Relaxed structures: P4/nmm NaMgAs(001) on P63/mmc MoTe2(0001)

5 cells of NaMgAs(001) on 9 of MoTe2(0001), with [110] along [1-100]; the film is strained by +3.4% and −0.5% in the plane and −0.6% along its normal. The learned potential PET-MAD placed the film on the substrate, for up to three pairs of terminations. DFT then relaxed up to 6 Å on each side of the interface, with the rest of the substrate held and the rest of the film rigid, and the same atoms of each slab alone.

The interface (30 As, 30 Mg, 36 Mo, 30 Na and 72 Te atoms), relaxed in r2SCAN+rVV10:
198
Lattice="0 6.1415 0 -15.9562 -3.0708 0 0 0 60.48" pbc="T T F"
Te -14.188 -2.047 6.957
Te -10.642 -2.047 6.957
Te -12.415 1.024 6.957
Te -8.87 1.024 6.957
Te -5.324 1.024 6.957
Te -1.778 1.024 6.957
Te -7.097 4.094 6.957
Te -3.551 4.094 6.957
Te -0.005 4.094 6.957
Mo -12.417 -1.023 8.746
Mo -8.871 -1.023 8.746
Mo -5.326 -1.023 8.746
Mo -14.19 2.048 8.746
Mo -10.644 2.048 8.746
Mo -7.099 2.048 8.746
Mo -3.553 2.048 8.746
Mo -0.007 2.048 8.746
Mo -1.78 5.119 8.746
Te -14.189 -2.047 10.54
Te -10.643 -2.047 10.54
Te -12.416 1.023 10.54
Te -8.87 1.024 10.54
Te -5.325 1.024 10.54
Te -1.779 1.024 10.54
Te -7.098 4.094 10.54
Te -3.552 4.094 10.54
Te -0.006 4.094 10.54
Te -12.41 -1.024 14.018
Te -8.865 -1.024 14.018
Te -5.319 -1.024 14.018
Te -14.183 2.047 14.018
Te -10.638 2.047 14.018
Te -7.092 2.047 14.018
Te -3.546 2.047 14.018
Te 0 2.047 14.018
Te -1.773 5.118 14.018
Mo -14.183 -2.047 15.813
Mo -10.638 -2.047 15.813
Mo -12.41 1.024 15.813
Mo -8.865 1.024 15.813
Mo -5.319 1.024 15.813
Mo -1.773 1.024 15.813
Mo -7.092 4.094 15.813
Mo -3.546 4.094 15.813
Mo 0 4.094 15.813
Te -12.41 -1.024 17.609
Te -8.865 -1.024 17.609
Te -5.319 -1.024 17.609
Te -14.183 2.047 17.609
Te -10.638 2.047 17.609
Te -7.092 2.047 17.609
Te -3.546 2.047 17.609
Te 0 2.047 17.609
Te -1.773 5.118 17.609
Te -14.183 -2.047 21.138
Te -10.638 -2.047 21.138
Te -12.41 1.024 21.138
Te -8.865 1.024 21.138
Te -5.319 1.024 21.138
Te -1.773 1.024 21.138
Te -7.092 4.094 21.138
Te -3.546 4.094 21.138
Te 0 4.094 21.138
Mo -12.41 -1.024 22.933
Mo -8.865 -1.024 22.933
Mo -5.319 -1.024 22.933
Mo -14.183 2.047 22.933
Mo -10.638 2.047 22.933
Mo -7.092 2.047 22.933
Mo -3.546 2.047 22.933
Mo 0 2.047 22.933
Mo -1.773 5.118 22.933
Te -14.183 -2.047 24.729
Te -10.638 -2.047 24.729
Te -12.41 1.024 24.729
Te -8.865 1.024 24.729
Te -5.319 1.024 24.729
Te -1.773 1.024 24.729
Te -7.092 4.094 24.729
Te -3.546 4.094 24.729
Te 0 4.094 24.729
Te -15.95 -1.002 28.201
Te -12.399 -1.006 28.2
Te -8.859 -1.004 28.199
Te -5.308 -1.004 28.198
Te -14.176 2.067 28.199
Te -10.635 2.065 28.2
Te -7.086 2.069 28.201
Te -3.539 2.065 28.203
Te -1.77 5.137 28.198
Mo -14.174 -2.026 29.991
Mo -10.627 -2.032 29.997
Mo -12.408 1.039 29.997
Mo -8.861 1.045 29.991
Mo -5.314 1.04 29.995
Mo -1.764 1.04 29.995
Mo -15.953 1.051 29.99
Mo -7.082 4.122 29.99
Mo -3.539 4.113 29.998
Te -15.948 -1.005 31.78
Te -12.396 -1.005 31.789
Te -8.858 -1.004 31.788
Te -5.306 -1.003 31.794
Te -14.176 2.067 31.788
Te -10.639 2.066 31.789
Te -7.087 2.066 31.78
Te -3.539 2.068 31.785
Te -1.773 5.138 31.794
Na -13.133 -2.513 34.644
Na -3.534 0.508 34.644
Na -9.905 0.556 34.644
Na -6.744 3.696 34.629
Na -0.337 3.694 34.629
As -13.121 0.576 35.63
As -6.738 0.566 35.629
As -0.353 0.566 35.629
As -9.927 3.647 35.63
As -3.545 3.653 35.63
Mg -5.141 2.111 37.147
Mg -1.95 2.111 37.148
Mg -14.715 -0.963 37.156
Mg -11.524 -0.959 37.158
Mg -8.332 -0.964 37.169
Mg -5.141 -0.962 37.168
Mg -14.714 2.107 37.168
Mg -11.523 2.111 37.158
Mg -8.332 2.108 37.155
Mg -1.949 5.179 37.171
As -13.119 -2.495 38.674
As -9.929 0.576 38.674
As -3.546 0.582 38.673
As -6.736 3.638 38.675
As -0.355 3.638 38.675
Na -13.119 0.575 39.724
Na -6.736 0.575 39.724
Na -0.354 0.575 39.724
Na -9.928 3.646 39.724
Na -3.545 3.646 39.724
Na -13.118 -2.495 41.618
Na -9.927 0.576 41.618
Na -3.544 0.576 41.618
Na -6.736 3.647 41.618
Na -0.353 3.647 41.618
As -13.117 0.574 42.673
As -6.735 0.574 42.673
As -0.352 0.574 42.673
As -9.926 3.645 42.673
As -3.543 3.645 42.673
Mg -14.714 -0.959 44.191
Mg -11.523 -0.96 44.192
Mg -8.332 -0.959 44.191
Mg -5.14 -0.96 44.192
Mg -14.714 2.111 44.192
Mg -11.523 2.111 44.191
Mg -8.331 2.111 44.192
Mg -5.14 2.111 44.191
Mg -1.949 2.111 44.192
Mg -1.949 5.182 44.191
As -13.119 -2.496 45.71
As -9.928 0.575 45.71
As -3.545 0.575 45.71
As -6.736 3.646 45.71
As -0.354 3.646 45.71
Na -13.119 0.575 46.764
Na -6.736 0.575 46.764
Na -0.354 0.575 46.764
Na -9.928 3.646 46.764
Na -3.545 3.646 46.764
Na -13.118 -2.495 48.658
Na -9.927 0.576 48.658
Na -3.544 0.576 48.658
Na -6.736 3.647 48.658
Na -0.353 3.647 48.658
As -13.129 0.577 49.678
As -6.747 0.577 49.678
As -0.364 0.577 49.678
As -9.938 3.648 49.678
As -3.555 3.648 49.678
Mg -14.726 -0.958 51.177
Mg -11.534 -0.957 51.177
Mg -8.343 -0.959 51.177
Mg -5.152 -0.957 51.177
Mg -14.725 2.114 51.177
Mg -11.534 2.112 51.177
Mg -8.343 2.114 51.177
Mg -5.152 2.112 51.177
Mg -1.96 2.114 51.177
Mg -1.961 5.183 51.177
As -13.13 -2.494 52.708
As -9.939 0.577 52.708
As -3.557 0.577 52.708
As -6.748 3.648 52.708
As -0.365 3.648 52.708
Na -13.128 0.583 53.62
Na -6.745 0.583 53.62
Na -0.363 0.583 53.62
Na -9.936 3.653 53.62
Na -3.554 3.653 53.62

The strained slab of P4/nmm NaMgAs(001) alone (30 As, 30 Mg and 30 Na atoms), relaxed in r2SCAN+rVV10:
90
Lattice="0 6.1415 0 -15.9562 -3.0708 0 0 0 32" pbc="T T F"
Na -13.118 -2.479 6.507
Na -9.926 0.591 6.507
Na -3.544 0.591 6.507
Na -6.735 3.662 6.507
Na -0.353 3.662 6.507
As -13.118 0.589 7.436
As -6.736 0.589 7.436
As -0.353 0.589 7.436
As -9.927 3.659 7.436
As -3.545 3.659 7.436
Mg -14.714 -0.947 8.977
Mg -11.522 -0.947 8.977
Mg -8.331 -0.947 8.977
Mg -5.14 -0.947 8.977
Mg -14.714 2.124 8.977
Mg -11.523 2.124 8.977
Mg -8.331 2.124 8.977
Mg -5.14 2.124 8.977
Mg -1.949 2.124 8.977
Mg -1.949 5.195 8.977
As -13.118 -2.482 10.485
As -9.927 0.588 10.485
As -3.544 0.589 10.485
As -6.736 3.659 10.485
As -0.353 3.659 10.485
Na -13.116 0.587 11.53
Na -6.733 0.587 11.53
Na -0.351 0.587 11.53
Na -9.925 3.658 11.53
Na -3.542 3.658 11.53
Na -13.115 -2.483 13.424
Na -9.924 0.588 13.424
Na -3.541 0.588 13.424
Na -6.733 3.659 13.424
Na -0.35 3.659 13.424
As -13.114 0.586 14.479
As -6.732 0.586 14.479
As -0.349 0.586 14.479
As -9.923 3.657 14.479
As -3.541 3.657 14.479
Mg -14.711 -0.947 15.997
Mg -11.52 -0.947 15.998
Mg -8.329 -0.947 15.997
Mg -5.137 -0.947 15.998
Mg -14.711 2.123 15.998
Mg -11.52 2.123 15.997
Mg -8.328 2.123 15.998
Mg -5.138 2.123 15.997
Mg -1.946 2.123 15.998
Mg -1.946 5.194 15.997
As -13.116 -2.484 17.516
As -9.925 0.587 17.516
As -3.542 0.587 17.516
As -6.734 3.658 17.516
As -0.351 3.658 17.516
Na -13.116 0.587 18.57
Na -6.733 0.587 18.57
Na -0.351 0.587 18.57
Na -9.925 3.658 18.57
Na -3.542 3.658 18.57
Na -13.115 -2.483 20.464
Na -9.924 0.588 20.464
Na -3.541 0.588 20.464
Na -6.733 3.659 20.464
Na -0.35 3.659 20.464
As -13.126 0.589 21.484
As -6.744 0.589 21.484
As -0.361 0.589 21.484
As -9.935 3.66 21.484
As -3.552 3.66 21.484
Mg -14.723 -0.946 22.983
Mg -11.531 -0.945 22.983
Mg -8.34 -0.946 22.983
Mg -5.149 -0.945 22.983
Mg -14.722 2.126 22.983
Mg -11.531 2.124 22.983
Mg -8.34 2.126 22.983
Mg -5.149 2.124 22.983
Mg -1.958 2.126 22.983
Mg -1.958 5.195 22.983
As -13.127 -2.482 24.513
As -9.936 0.589 24.513
As -3.554 0.589 24.513
As -6.745 3.66 24.513
As -0.362 3.66 24.513
Na -13.125 0.595 25.426
Na -6.742 0.595 25.426
Na -0.36 0.595 25.426
Na -9.934 3.665 25.426
Na -3.551 3.665 25.426
